Relaxed structures from a DFT study of these cases:
- a 2-atom Ag cluster on Pt(111)
- a single Ag adatom on Pt(111)
- a 3-atom Ag cluster on Pt(111)
- a 4-atom Ag cluster on Pt(111)
- a 5-atom Ag cluster on Pt(111)
- a 6-atom Ag cluster on Pt(111)

They can include metastable forms and reference structures, such as a clean host or a free molecule. Learned potentials proposed many of the starting structures, and made any amorphous part.

A slab (AgPt64), relaxed in r2SCAN+rVV10 with the first 32 atoms held:
65
Lattice="11.1036 0 0 5.5518 9.616 0 0 0 25.3" pbc="T T F"
Pt 1.388 0.801 2
Pt 4.164 0.801 2
Pt 6.94 0.801 2
Pt 9.716 0.801 2
Pt 2.776 3.205 2
Pt 5.552 3.205 2
Pt 8.328 3.205 2
Pt 11.104 3.205 2
Pt 4.164 5.609 2
Pt 6.94 5.609 2
Pt 9.716 5.609 2
Pt 12.492 5.609 2
Pt 5.552 8.013 2
Pt 8.328 8.013 2
Pt 11.104 8.013 2
Pt 13.879 8.013 2
Pt 2.776 1.603 4.266
Pt 5.552 1.603 4.266
Pt 8.328 1.603 4.266
Pt 11.104 1.603 4.266
Pt 4.164 4.007 4.266
Pt 6.94 4.007 4.266
Pt 9.716 4.007 4.266
Pt 12.492 4.007 4.266
Pt 5.552 6.411 4.266
Pt 8.328 6.411 4.266
Pt 11.104 6.411 4.266
Pt 13.879 6.411 4.266
Pt 6.94 8.815 4.266
Pt 9.716 8.815 4.266
Pt 12.492 8.815 4.266
Pt 15.267 8.815 4.266
Pt 0.003 0.002 6.514
Pt 2.775 0.003 6.517
Pt 5.547 0.002 6.514
Pt 8.327 -0.001 6.507
Pt 1.389 2.403 6.517
Pt 4.16 2.402 6.518
Pt 6.938 2.404 6.511
Pt 9.716 2.404 6.51
Pt 2.775 4.804 6.514
Pt 5.55 4.808 6.511
Pt 8.327 4.808 6.508
Pt 11.104 4.808 6.51
Pt 6.939 7.213 6.51
Pt 9.715 7.213 6.51
Pt 12.492 7.213 6.507
Pt 15.266 7.213 6.507
Pt 1.336 0.773 8.79
Pt 4.212 0.771 8.788
Pt 6.954 0.798 8.795
Pt 9.697 0.799 8.796
Pt 5.555 3.208 8.793
Pt 8.324 3.208 8.793
Pt 11.094 3.209 8.794
Pt 2.772 3.264 8.788
Pt 4.167 5.625 8.794
Pt 6.939 5.607 8.793
Pt 9.709 5.607 8.793
Pt 12.482 5.625 8.795
Pt 5.539 8 8.796
Pt 8.325 8.005 8.794
Pt 11.111 7.999 8.794
Pt 13.878 8.013 8.798
Ag 2.776 1.604 10.916

A slab (AgPt64), relaxed in r2SCAN+rVV10 with the first 32 atoms held:
65
Lattice="11.1036 0 0 5.5518 9.616 0 0 0 25.3" pbc="T T F"
Pt 1.388 0.801 2
Pt 4.164 0.801 2
Pt 6.94 0.801 2
Pt 9.716 0.801 2
Pt 2.776 3.205 2
Pt 5.552 3.205 2
Pt 8.328 3.205 2
Pt 11.104 3.205 2
Pt 4.164 5.609 2
Pt 6.94 5.609 2
Pt 9.716 5.609 2
Pt 12.492 5.609 2
Pt 5.552 8.013 2
Pt 8.328 8.013 2
Pt 11.104 8.013 2
Pt 13.879 8.013 2
Pt 2.776 1.603 4.266
Pt 5.552 1.603 4.266
Pt 8.328 1.603 4.266
Pt 11.104 1.603 4.266
Pt 4.164 4.007 4.266
Pt 6.94 4.007 4.266
Pt 9.716 4.007 4.266
Pt 12.492 4.007 4.266
Pt 5.552 6.411 4.266
Pt 8.328 6.411 4.266
Pt 11.104 6.411 4.266
Pt 13.879 6.411 4.266
Pt 6.94 8.815 4.266
Pt 9.716 8.815 4.266
Pt 12.492 8.815 4.266
Pt 15.267 8.815 4.266
Pt 2.776 0.001 6.508
Pt 8.325 0.001 6.508
Pt 11.102 -0.001 6.51
Pt 4.161 2.405 6.511
Pt 6.94 2.405 6.512
Pt 9.717 2.405 6.512
Pt 12.488 2.404 6.512
Pt 5.55 4.806 6.508
Pt 8.328 4.809 6.512
Pt 11.101 4.808 6.527
Pt 13.875 4.809 6.513
Pt 6.938 7.212 6.51
Pt 9.713 7.21 6.512
Pt 12.49 7.209 6.513
Pt 15.266 7.212 6.51
Pt 11.102 9.614 6.511
Pt 1.39 0.788 8.794
Pt 4.161 0.801 8.798
Pt 6.932 0.801 8.798
Pt 9.702 0.789 8.794
Pt 2.779 3.198 8.795
Pt 5.546 3.201 8.798
Pt 8.313 3.199 8.795
Pt 11.098 3.156 8.794
Pt 4.171 5.607 8.794
Pt 6.921 5.606 8.794
Pt 9.67 5.631 8.794
Pt 12.526 5.631 8.794
Pt 5.546 8.011 8.795
Pt 8.316 8.024 8.794
Pt 11.098 8.022 8.795
Pt 13.88 8.023 8.794
Ag 11.098 4.806 10.945

A slab (AgPt64), relaxed in RPBE with the first 32 atoms held:
65
Lattice="11.2939 0 0 5.6469 9.7808 0 0 0 25.7336" pbc="T T F"
Pt 1.412 0.815 2.034
Pt 4.235 0.815 2.034
Pt 7.059 0.815 2.034
Pt 9.883 0.815 2.034
Pt 2.824 3.26 2.034
Pt 5.647 3.26 2.034
Pt 8.471 3.26 2.034
Pt 11.294 3.26 2.034
Pt 4.235 5.705 2.034
Pt 7.059 5.705 2.034
Pt 9.883 5.705 2.034
Pt 12.706 5.705 2.034
Pt 5.647 8.15 2.034
Pt 8.471 8.15 2.034
Pt 11.294 8.15 2.034
Pt 14.117 8.15 2.034
Pt 2.824 1.631 4.339
Pt 5.647 1.631 4.339
Pt 8.471 1.631 4.339
Pt 11.294 1.631 4.339
Pt 4.235 4.076 4.339
Pt 7.059 4.076 4.339
Pt 9.883 4.076 4.339
Pt 12.706 4.076 4.339
Pt 5.647 6.521 4.339
Pt 8.471 6.521 4.339
Pt 11.294 6.521 4.339
Pt 14.117 6.521 4.339
Pt 7.059 8.966 4.339
Pt 9.883 8.966 4.339
Pt 12.706 8.966 4.339
Pt 15.529 8.966 4.339
Pt 0.007 0.005 6.623
Pt 2.823 0.005 6.626
Pt 5.639 0.005 6.623
Pt 8.47 0 6.613
Pt 1.415 2.444 6.626
Pt 4.231 2.444 6.626
Pt 7.057 2.445 6.615
Pt 9.883 2.445 6.615
Pt 2.823 4.882 6.623
Pt 5.645 4.89 6.615
Pt 8.47 4.891 6.614
Pt 11.295 4.89 6.615
Pt 7.058 7.338 6.615
Pt 9.882 7.338 6.615
Pt 12.706 7.337 6.612
Pt 15.528 7.337 6.612
Pt 1.364 0.788 8.942
Pt 4.281 0.789 8.942
Pt 7.074 0.813 8.934
Pt 9.865 0.813 8.933
Pt 2.823 3.315 8.943
Pt 5.655 3.266 8.931
Pt 8.47 3.264 8.933
Pt 11.284 3.266 8.931
Pt 4.24 5.721 8.934
Pt 7.061 5.705 8.933
Pt 9.879 5.705 8.933
Pt 12.698 5.721 8.934
Pt 5.636 8.138 8.933
Pt 8.469 8.141 8.931
Pt 11.303 8.138 8.934
Pt 14.116 8.151 8.937
Ag 2.823 1.63 11.151

A slab (AgPt64), relaxed in PBEsol with the first 32 atoms held:
65
Lattice="11.0829 0 0 5.5415 9.5981 0 0 0 25.2529" pbc="T T F"
Pt 1.386 0.799 1.996
Pt 4.156 0.799 1.996
Pt 6.927 0.799 1.996
Pt 9.698 0.799 1.996
Pt 2.771 3.199 1.996
Pt 5.542 3.199 1.996
Pt 8.312 3.199 1.996
Pt 11.083 3.199 1.996
Pt 4.156 5.599 1.996
Pt 6.927 5.599 1.996
Pt 9.698 5.599 1.996
Pt 12.469 5.599 1.996
Pt 5.542 7.998 1.996
Pt 8.312 7.998 1.996
Pt 11.083 7.998 1.996
Pt 13.853 7.998 1.996
Pt 2.771 1.6 4.258
Pt 5.542 1.6 4.258
Pt 8.312 1.6 4.258
Pt 11.083 1.6 4.258
Pt 4.156 4 4.258
Pt 6.927 4 4.258
Pt 9.698 4 4.258
Pt 12.469 4 4.258
Pt 5.542 6.399 4.258
Pt 8.312 6.399 4.258
Pt 11.083 6.399 4.258
Pt 13.853 6.399 4.258
Pt 6.927 8.799 4.258
Pt 9.698 8.799 4.258
Pt 12.469 8.799 4.258
Pt 15.239 8.799 4.258
Pt 0.004 0.003 6.5
Pt 2.771 0.003 6.503
Pt 5.537 0.003 6.5
Pt 8.312 0 6.492
Pt 1.388 2.399 6.503
Pt 4.153 2.399 6.503
Pt 6.925 2.4 6.495
Pt 9.698 2.4 6.495
Pt 2.771 4.795 6.5
Pt 5.54 4.799 6.495
Pt 8.312 4.8 6.493
Pt 11.083 4.799 6.495
Pt 6.927 7.2 6.495
Pt 9.697 7.2 6.495
Pt 12.469 7.2 6.492
Pt 15.238 7.199 6.492
Pt 1.336 0.772 8.765
Pt 4.204 0.772 8.765
Pt 6.942 0.798 8.766
Pt 9.681 0.798 8.766
Pt 5.549 3.204 8.766
Pt 8.312 3.203 8.765
Pt 11.074 3.204 8.766
Pt 2.77 3.256 8.765
Pt 4.162 5.614 8.766
Pt 6.929 5.598 8.765
Pt 9.694 5.598 8.765
Pt 12.461 5.614 8.766
Pt 5.531 7.986 8.766
Pt 8.311 7.99 8.765
Pt 11.092 7.986 8.766
Pt 13.853 7.999 8.768
Ag 2.77 1.6 10.877

A slab (Ag2Pt64), relaxed in r2SCAN+rVV10 with the first 32 atoms held:
66
Lattice="11.1036 0 0 5.5518 9.616 0 0 0 25.3" pbc="T T F"
Pt 1.388 0.801 2
Pt 4.164 0.801 2
Pt 6.94 0.801 2
Pt 9.716 0.801 2
Pt 2.776 3.205 2
Pt 5.552 3.205 2
Pt 8.328 3.205 2
Pt 11.104 3.205 2
Pt 4.164 5.609 2
Pt 6.94 5.609 2
Pt 9.716 5.609 2
Pt 12.492 5.609 2
Pt 5.552 8.013 2
Pt 8.328 8.013 2
Pt 11.104 8.013 2
Pt 13.879 8.013 2
Pt 2.776 1.603 4.266
Pt 5.552 1.603 4.266
Pt 8.328 1.603 4.266
Pt 11.104 1.603 4.266
Pt 4.164 4.007 4.266
Pt 6.94 4.007 4.266
Pt 9.716 4.007 4.266
Pt 12.492 4.007 4.266
Pt 5.552 6.411 4.266
Pt 8.328 6.411 4.266
Pt 11.104 6.411 4.266
Pt 13.879 6.411 4.266
Pt 6.94 8.815 4.266
Pt 9.716 8.815 4.266
Pt 12.492 8.815 4.266
Pt 15.267 8.815 4.266
Pt 4.162 2.405 6.506
Pt 6.936 2.405 6.508
Pt 9.713 2.404 6.513
Pt 12.49 2.406 6.508
Pt 5.55 4.808 6.51
Pt 8.328 4.811 6.523
Pt 11.097 4.811 6.523
Pt 13.875 4.808 6.51
Pt 6.939 7.209 6.519
Pt 9.712 7.209 6.523
Pt 12.486 7.209 6.52
Pt 15.264 7.21 6.513
Pt 5.55 9.614 6.511
Pt 8.325 9.613 6.514
Pt 11.101 9.613 6.515
Pt 13.876 9.614 6.512
Pt 1.37 0.813 8.8
Pt 4.157 0.83 8.799
Pt 6.943 0.814 8.801
Pt 9.707 0.793 8.8
Pt 2.778 3.193 8.804
Pt 5.539 3.195 8.804
Pt 8.312 3.18 8.801
Pt 11.107 3.179 8.801
Pt 4.159 5.602 8.802
Pt 6.88 5.579 8.795
Pt 9.71 5.554 8.786
Pt 12.54 5.577 8.796
Pt 5.537 8.014 8.802
Pt 13.878 8.014 8.803
Pt 8.311 8.076 8.79
Pt 11.105 8.075 8.79
Ag 8.293 6.439 10.949
Ag 11.124 6.438 10.949

A slab (Ag2Pt64), relaxed in r2SCAN+rVV10 with the first 32 atoms held:
66
Lattice="11.1036 0 0 5.5518 9.616 0 0 0 25.3" pbc="T T F"
Pt 1.388 0.801 2
Pt 4.164 0.801 2
Pt 6.94 0.801 2
Pt 9.716 0.801 2
Pt 2.776 3.205 2
Pt 5.552 3.205 2
Pt 8.328 3.205 2
Pt 11.104 3.205 2
Pt 4.164 5.609 2
Pt 6.94 5.609 2
Pt 9.716 5.609 2
Pt 12.492 5.609 2
Pt 5.552 8.013 2
Pt 8.328 8.013 2
Pt 11.104 8.013 2
Pt 13.879 8.013 2
Pt 2.776 1.603 4.266
Pt 5.552 1.603 4.266
Pt 8.328 1.603 4.266
Pt 11.104 1.603 4.266
Pt 4.164 4.007 4.266
Pt 6.94 4.007 4.266
Pt 9.716 4.007 4.266
Pt 12.492 4.007 4.266
Pt 5.552 6.411 4.266
Pt 8.328 6.411 4.266
Pt 11.104 6.411 4.266
Pt 13.879 6.411 4.266
Pt 6.94 8.815 4.266
Pt 9.716 8.815 4.266
Pt 12.492 8.815 4.266
Pt 15.267 8.815 4.266
Pt 2.773 0 6.507
Pt 5.549 0 6.51
Pt 4.162 2.404 6.51
Pt 6.94 2.405 6.509
Pt 9.713 2.403 6.513
Pt 12.485 2.407 6.516
Pt 2.779 4.808 6.51
Pt 5.548 4.809 6.513
Pt 8.325 4.808 6.513
Pt 11.096 4.804 6.517
Pt 6.935 7.211 6.511
Pt 9.714 7.207 6.516
Pt 12.492 7.217 6.51
Pt 15.262 7.21 6.52
Pt 13.877 9.614 6.513
Pt 16.652 9.614 6.51
Pt 12.471 5.599 8.723
Pt 1.38 0.784 8.795
Pt 4.149 0.795 8.799
Pt 6.921 0.809 8.799
Pt 9.703 0.799 8.8
Pt 2.774 3.179 8.794
Pt 5.548 3.188 8.799
Pt 8.309 3.196 8.803
Pt 11.078 3.151 8.814
Pt 4.205 5.582 8.803
Pt 6.93 5.602 8.8
Pt 9.654 5.617 8.814
Pt 5.543 8.01 8.799
Pt 8.307 8.017 8.795
Pt 11.078 8.027 8.794
Pt 13.874 8.065 8.803
Ag 13.77 6.349 10.943
Ag 11.207 4.87 10.97

A slab (Ag2Pt64), relaxed in RPBE with the first 32 atoms held:
66
Lattice="11.2939 0 0 5.6469 9.7808 0 0 0 25.7336" pbc="T T F"
Pt 1.412 0.815 2.034
Pt 4.235 0.815 2.034
Pt 7.059 0.815 2.034
Pt 9.883 0.815 2.034
Pt 2.824 3.26 2.034
Pt 5.647 3.26 2.034
Pt 8.471 3.26 2.034
Pt 11.294 3.26 2.034
Pt 4.235 5.705 2.034
Pt 7.059 5.705 2.034
Pt 9.883 5.705 2.034
Pt 12.706 5.705 2.034
Pt 5.647 8.15 2.034
Pt 8.471 8.15 2.034
Pt 11.294 8.15 2.034
Pt 14.117 8.15 2.034
Pt 2.824 1.631 4.339
Pt 5.647 1.631 4.339
Pt 8.471 1.631 4.339
Pt 11.294 1.631 4.339
Pt 4.235 4.076 4.339
Pt 7.059 4.076 4.339
Pt 9.883 4.076 4.339
Pt 12.706 4.076 4.339
Pt 5.647 6.521 4.339
Pt 8.471 6.521 4.339
Pt 11.294 6.521 4.339
Pt 14.117 6.521 4.339
Pt 7.059 8.966 4.339
Pt 9.883 8.966 4.339
Pt 12.706 8.966 4.339
Pt 15.529 8.966 4.339
Pt 4.234 2.447 6.609
Pt 7.057 2.448 6.61
Pt 9.881 2.447 6.615
Pt 12.705 2.448 6.611
Pt 5.651 4.893 6.615
Pt 8.477 4.899 6.634
Pt 11.285 4.899 6.635
Pt 14.112 4.893 6.615
Pt 4.234 7.335 6.615
Pt 7.062 7.334 6.625
Pt 9.881 7.335 6.632
Pt 12.7 7.334 6.625
Pt 5.647 9.779 6.614
Pt 8.47 9.774 6.62
Pt 11.292 9.774 6.62
Pt 14.116 9.779 6.614
Pt 1.4 0.829 8.934
Pt 4.233 0.844 8.932
Pt 7.066 0.829 8.934
Pt 9.88 0.811 8.936
Pt 8.458 3.234 8.933
Pt 11.301 3.234 8.933
Pt 2.829 3.251 8.937
Pt 5.636 3.25 8.937
Pt 4.233 5.701 8.933
Pt 7.002 5.677 8.941
Pt 12.757 5.678 8.941
Pt 5.636 8.157 8.934
Pt 8.457 8.211 8.938
Pt 11.303 8.212 8.938
Pt 14.125 8.157 8.934
Pt 9.88 5.656 8.953
Ag 8.421 6.553 11.178
Ag 11.34 6.553 11.178

A slab (Ag2Pt64), relaxed in PBEsol with the first 32 atoms held:
66
Lattice="11.0829 0 0 5.5415 9.5981 0 0 0 25.2529" pbc="T T F"
Pt 1.386 0.799 1.996
Pt 4.156 0.799 1.996
Pt 6.927 0.799 1.996
Pt 9.698 0.799 1.996
Pt 2.771 3.199 1.996
Pt 5.542 3.199 1.996
Pt 8.312 3.199 1.996
Pt 11.083 3.199 1.996
Pt 4.156 5.599 1.996
Pt 6.927 5.599 1.996
Pt 9.698 5.599 1.996
Pt 12.469 5.599 1.996
Pt 5.542 7.998 1.996
Pt 8.312 7.998 1.996
Pt 11.083 7.998 1.996
Pt 13.853 7.998 1.996
Pt 2.771 1.6 4.258
Pt 5.542 1.6 4.258
Pt 8.312 1.6 4.258
Pt 11.083 1.6 4.258
Pt 4.156 4 4.258
Pt 6.927 4 4.258
Pt 9.698 4 4.258
Pt 12.469 4 4.258
Pt 5.542 6.399 4.258
Pt 8.312 6.399 4.258
Pt 11.083 6.399 4.258
Pt 13.853 6.399 4.258
Pt 6.927 8.799 4.258
Pt 9.698 8.799 4.258
Pt 12.469 8.799 4.258
Pt 15.239 8.799 4.258
Pt 1.386 2.402 6.491
Pt 4.156 2.402 6.489
Pt 6.925 2.402 6.491
Pt 9.697 2.401 6.496
Pt 5.543 4.801 6.495
Pt 8.314 4.804 6.508
Pt 11.079 4.804 6.508
Pt 13.851 4.801 6.495
Pt 4.155 7.199 6.496
Pt 6.929 7.197 6.504
Pt 9.697 7.199 6.506
Pt 12.465 7.197 6.504
Pt 5.541 9.597 6.494
Pt 8.312 9.596 6.498
Pt 11.082 9.596 6.498
Pt 13.853 9.597 6.494
Pt 1.375 0.814 8.767
Pt 4.155 0.828 8.765
Pt 6.935 0.814 8.767
Pt 9.696 0.796 8.769
Pt 2.776 3.191 8.769
Pt 5.532 3.191 8.769
Pt 8.301 3.175 8.767
Pt 11.091 3.175 8.768
Pt 9.696 5.546 8.759
Pt 4.154 5.597 8.768
Pt 6.874 5.573 8.773
Pt 12.518 5.573 8.772
Pt 5.532 8.004 8.77
Pt 13.86 8.005 8.77
Pt 8.3 8.06 8.764
Pt 11.092 8.06 8.765
Ag 8.294 6.429 10.911
Ag 11.098 6.429 10.911

A slab (Ag3Pt64), relaxed in r2SCAN+rVV10 with the first 32 atoms held:
67
Lattice="11.1036 0 0 5.5518 9.616 0 0 0 25.3" pbc="T T F"
Pt 1.388 0.801 2
Pt 4.164 0.801 2
Pt 6.94 0.801 2
Pt 9.716 0.801 2
Pt 2.776 3.205 2
Pt 5.552 3.205 2
Pt 8.328 3.205 2
Pt 11.104 3.205 2
Pt 4.164 5.609 2
Pt 6.94 5.609 2
Pt 9.716 5.609 2
Pt 12.492 5.609 2
Pt 5.552 8.013 2
Pt 8.328 8.013 2
Pt 11.104 8.013 2
Pt 13.879 8.013 2
Pt 2.776 1.603 4.266
Pt 5.552 1.603 4.266
Pt 8.328 1.603 4.266
Pt 11.104 1.603 4.266
Pt 4.164 4.007 4.266
Pt 6.94 4.007 4.266
Pt 9.716 4.007 4.266
Pt 12.492 4.007 4.266
Pt 5.552 6.411 4.266
Pt 8.328 6.411 4.266
Pt 11.104 6.411 4.266
Pt 13.879 6.411 4.266
Pt 6.94 8.815 4.266
Pt 9.716 8.815 4.266
Pt 12.492 8.815 4.266
Pt 15.267 8.815 4.266
Pt 0.005 0.001 6.522
Pt 2.779 0.002 6.522
Pt 5.554 0 6.522
Pt 8.332 0 6.51
Pt 1.395 2.407 6.521
Pt 4.165 2.407 6.522
Pt 6.943 2.406 6.514
Pt 9.721 2.407 6.513
Pt 2.78 4.812 6.508
Pt 5.553 4.812 6.51
Pt 8.332 4.812 6.513
Pt 11.111 4.813 6.51
Pt 4.166 7.214 6.507
Pt 6.942 7.217 6.522
Pt 9.721 7.218 6.521
Pt 12.497 7.214 6.508
Pt 1.339 0.838 8.78
Pt 4.223 0.837 8.778
Pt 6.969 0.809 8.806
Pt 9.697 0.81 8.806
Pt 5.572 3.228 8.806
Pt 8.332 3.209 8.803
Pt 11.093 3.229 8.806
Pt 2.781 3.273 8.806
Pt 4.167 5.617 8.805
Pt 6.937 5.591 8.806
Pt 9.73 5.59 8.806
Pt 12.502 5.616 8.804
Pt 5.504 7.987 8.806
Pt 8.334 7.954 8.78
Pt 11.164 7.986 8.806
Pt 13.886 8.014 8.805
Ag 2.783 1.639 10.984
Ag 6.92 8.804 10.984
Ag 9.749 8.804 10.985

A slab (Ag3Pt64), relaxed in RPBE with the first 32 atoms held:
67
Lattice="11.2939 0 0 5.6469 9.7808 0 0 0 25.7336" pbc="T T F"
Pt 1.412 0.815 2.034
Pt 4.235 0.815 2.034
Pt 7.059 0.815 2.034
Pt 9.883 0.815 2.034
Pt 2.824 3.26 2.034
Pt 5.647 3.26 2.034
Pt 8.471 3.26 2.034
Pt 11.294 3.26 2.034
Pt 4.235 5.705 2.034
Pt 7.059 5.705 2.034
Pt 9.883 5.705 2.034
Pt 12.706 5.705 2.034
Pt 5.647 8.15 2.034
Pt 8.471 8.15 2.034
Pt 11.294 8.15 2.034
Pt 14.117 8.15 2.034
Pt 2.824 1.631 4.339
Pt 5.647 1.631 4.339
Pt 8.471 1.631 4.339
Pt 11.294 1.631 4.339
Pt 4.235 4.076 4.339
Pt 7.059 4.076 4.339
Pt 9.883 4.076 4.339
Pt 12.706 4.076 4.339
Pt 5.647 6.521 4.339
Pt 8.471 6.521 4.339
Pt 11.294 6.521 4.339
Pt 14.117 6.521 4.339
Pt 7.059 8.966 4.339
Pt 9.883 8.966 4.339
Pt 12.706 8.966 4.339
Pt 15.529 8.966 4.339
Pt 0.009 0 6.631
Pt 2.824 0.001 6.635
Pt 5.639 0 6.632
Pt 1.417 2.439 6.632
Pt 4.231 2.439 6.632
Pt 7.056 2.445 6.614
Pt 9.885 2.444 6.614
Pt 2.824 4.888 6.611
Pt 5.644 4.893 6.61
Pt 8.47 4.894 6.614
Pt 11.297 4.893 6.61
Pt 4.238 7.338 6.611
Pt 7.063 7.344 6.631
Pt 9.878 7.344 6.632
Pt 12.703 7.338 6.611
Pt 14.117 9.779 6.611
Pt 1.36 0.846 8.944
Pt 4.288 0.847 8.945
Pt 7.085 0.822 8.937
Pt 9.858 0.822 8.936
Pt 2.825 3.321 8.949
Pt 5.666 3.281 8.937
Pt 8.472 3.262 8.939
Pt 11.278 3.281 8.936
Pt 4.233 5.708 8.934
Pt 7.052 5.682 8.936
Pt 9.892 5.682 8.936
Pt 12.71 5.709 8.934
Pt 5.595 8.121 8.949
Pt 8.471 8.091 8.944
Pt 11.347 8.122 8.949
Pt 14.118 8.148 8.934
Ag 2.824 1.687 11.217
Ag 7.011 8.938 11.216
Ag 9.931 8.939 11.216

A slab (Ag3Pt64), relaxed in PBEsol with the first 32 atoms held:
67
Lattice="11.0829 0 0 5.5415 9.5981 0 0 0 25.2529" pbc="T T F"
Pt 1.386 0.799 1.996
Pt 4.156 0.799 1.996
Pt 6.927 0.799 1.996
Pt 9.698 0.799 1.996
Pt 2.771 3.199 1.996
Pt 5.542 3.199 1.996
Pt 8.312 3.199 1.996
Pt 11.083 3.199 1.996
Pt 4.156 5.599 1.996
Pt 6.927 5.599 1.996
Pt 9.698 5.599 1.996
Pt 12.469 5.599 1.996
Pt 5.542 7.998 1.996
Pt 8.312 7.998 1.996
Pt 11.083 7.998 1.996
Pt 13.853 7.998 1.996
Pt 2.771 1.6 4.258
Pt 5.542 1.6 4.258
Pt 8.312 1.6 4.258
Pt 11.083 1.6 4.258
Pt 4.156 4 4.258
Pt 6.927 4 4.258
Pt 9.698 4 4.258
Pt 12.469 4 4.258
Pt 5.542 6.399 4.258
Pt 8.312 6.399 4.258
Pt 11.083 6.399 4.258
Pt 13.853 6.399 4.258
Pt 6.927 8.799 4.258
Pt 9.698 8.799 4.258
Pt 12.469 8.799 4.258
Pt 15.239 8.799 4.258
Pt 2.772 0.001 6.506
Pt 1.389 2.4 6.506
Pt 4.154 2.4 6.506
Pt 6.926 2.4 6.496
Pt 9.699 2.4 6.496
Pt 2.772 4.8 6.493
Pt 5.54 4.801 6.492
Pt 8.313 4.801 6.496
Pt 11.085 4.801 6.492
Pt 4.156 7.199 6.493
Pt 6.926 7.203 6.506
Pt 9.7 7.203 6.506
Pt 12.469 7.199 6.493
Pt 5.544 9.596 6.506
Pt 11.082 9.597 6.506
Pt 13.854 9.597 6.493
Pt 1.332 0.833 8.755
Pt 4.212 0.833 8.755
Pt 6.953 0.806 8.773
Pt 9.675 0.806 8.773
Pt 5.56 3.22 8.773
Pt 8.314 3.201 8.773
Pt 11.069 3.22 8.773
Pt 2.772 3.259 8.783
Pt 4.154 5.602 8.77
Pt 6.92 5.577 8.773
Pt 9.708 5.577 8.773
Pt 12.473 5.602 8.77
Pt 8.314 7.937 8.755
Pt 5.492 7.971 8.783
Pt 11.135 7.971 8.783
Pt 13.855 7.996 8.77
Ag 2.773 1.622 10.946
Ag 6.911 8.79 10.945
Ag 9.717 8.79 10.946

A slab (Ag4Pt64), relaxed in r2SCAN+rVV10 with the first 32 atoms held:
68
Lattice="11.1036 0 0 5.5518 9.616 0 0 0 25.3" pbc="T T F"
Pt 1.388 0.801 2
Pt 4.164 0.801 2
Pt 6.94 0.801 2
Pt 9.716 0.801 2
Pt 2.776 3.205 2
Pt 5.552 3.205 2
Pt 8.328 3.205 2
Pt 11.104 3.205 2
Pt 4.164 5.609 2
Pt 6.94 5.609 2
Pt 9.716 5.609 2
Pt 12.492 5.609 2
Pt 5.552 8.013 2
Pt 8.328 8.013 2
Pt 11.104 8.013 2
Pt 13.879 8.013 2
Pt 2.776 1.603 4.266
Pt 5.552 1.603 4.266
Pt 8.328 1.603 4.266
Pt 11.104 1.603 4.266
Pt 4.164 4.007 4.266
Pt 6.94 4.007 4.266
Pt 9.716 4.007 4.266
Pt 12.492 4.007 4.266
Pt 5.552 6.411 4.266
Pt 8.328 6.411 4.266
Pt 11.104 6.411 4.266
Pt 13.879 6.411 4.266
Pt 6.94 8.815 4.266
Pt 9.716 8.815 4.266
Pt 12.492 8.815 4.266
Pt 15.267 8.815 4.266
Pt 0.002 0.002 6.525
Pt 2.776 -0.001 6.518
Pt 5.552 0.002 6.512
Pt 8.324 -0.001 6.521
Pt 4.166 2.407 6.516
Pt 6.945 2.405 6.522
Pt 9.718 2.412 6.521
Pt 12.49 2.406 6.526
Pt 5.555 4.811 6.515
Pt 8.33 4.812 6.512
Pt 11.105 4.813 6.508
Pt 13.88 4.812 6.51
Pt 6.944 7.218 6.517
Pt 9.716 7.216 6.507
Pt 12.491 7.214 6.508
Pt 15.269 7.218 6.526
Pt 9.703 0.814 8.749
Pt 1.448 0.841 8.794
Pt 4.172 0.808 8.809
Pt 6.882 0.787 8.808
Pt 2.793 3.23 8.812
Pt 5.548 3.211 8.812
Pt 8.313 3.27 8.808
Pt 11.117 3.274 8.816
Pt 4.155 5.589 8.812
Pt 6.941 5.605 8.808
Pt 9.726 5.623 8.803
Pt 12.492 5.614 8.808
Pt 5.552 7.948 8.794
Pt 8.377 7.989 8.808
Pt 11.101 8.005 8.804
Pt 13.832 7.974 8.816
Ag 8.284 1.633 10.995
Ag 11.111 1.639 11.018
Ag 6.975 8.8 10.994
Ag 15.245 8.798 11.018

A slab (Ag4Pt64), relaxed in r2SCAN+rVV10 with the first 32 atoms held:
68
Lattice="11.1036 0 0 5.5518 9.616 0 0 0 25.3" pbc="T T F"
Pt 1.388 0.801 2
Pt 4.164 0.801 2
Pt 6.94 0.801 2
Pt 9.716 0.801 2
Pt 2.776 3.205 2
Pt 5.552 3.205 2
Pt 8.328 3.205 2
Pt 11.104 3.205 2
Pt 4.164 5.609 2
Pt 6.94 5.609 2
Pt 9.716 5.609 2
Pt 12.492 5.609 2
Pt 5.552 8.013 2
Pt 8.328 8.013 2
Pt 11.104 8.013 2
Pt 13.879 8.013 2
Pt 2.776 1.603 4.266
Pt 5.552 1.603 4.266
Pt 8.328 1.603 4.266
Pt 11.104 1.603 4.266
Pt 4.164 4.007 4.266
Pt 6.94 4.007 4.266
Pt 9.716 4.007 4.266
Pt 12.492 4.007 4.266
Pt 5.552 6.411 4.266
Pt 8.328 6.411 4.266
Pt 11.104 6.411 4.266
Pt 13.879 6.411 4.266
Pt 6.94 8.815 4.266
Pt 9.716 8.815 4.266
Pt 12.492 8.815 4.266
Pt 15.267 8.815 4.266
Pt 2.778 0.004 6.512
Pt 5.555 0.003 6.51
Pt 8.329 0.001 6.513
Pt 11.104 0.003 6.51
Pt 4.171 2.407 6.518
Pt 6.941 2.406 6.513
Pt 9.717 2.406 6.513
Pt 12.487 2.407 6.518
Pt 2.778 4.81 6.519
Pt 5.555 4.804 6.518
Pt 8.329 4.808 6.51
Pt 11.104 4.804 6.518
Pt 6.939 7.213 6.512
Pt 9.72 7.212 6.512
Pt 12.497 7.218 6.518
Pt 15.265 7.218 6.518
Pt 1.382 0.783 8.805
Pt 4.172 0.784 8.805
Pt 6.945 0.806 8.802
Pt 9.713 0.805 8.802
Pt 2.777 3.15 8.765
Pt 5.599 3.18 8.821
Pt 8.329 3.203 8.802
Pt 11.058 3.18 8.821
Pt 4.215 5.64 8.765
Pt 6.962 5.615 8.805
Pt 9.696 5.615 8.805
Pt 12.443 5.639 8.765
Pt 5.567 8.031 8.805
Pt 8.329 8.015 8.8
Pt 11.092 8.031 8.805
Pt 13.881 8.068 8.821
Ag 4.206 3.984 11.005
Ag 12.45 3.983 11.005
Ag 13.88 6.46 11.005
Ag 2.776 4.809 13.154
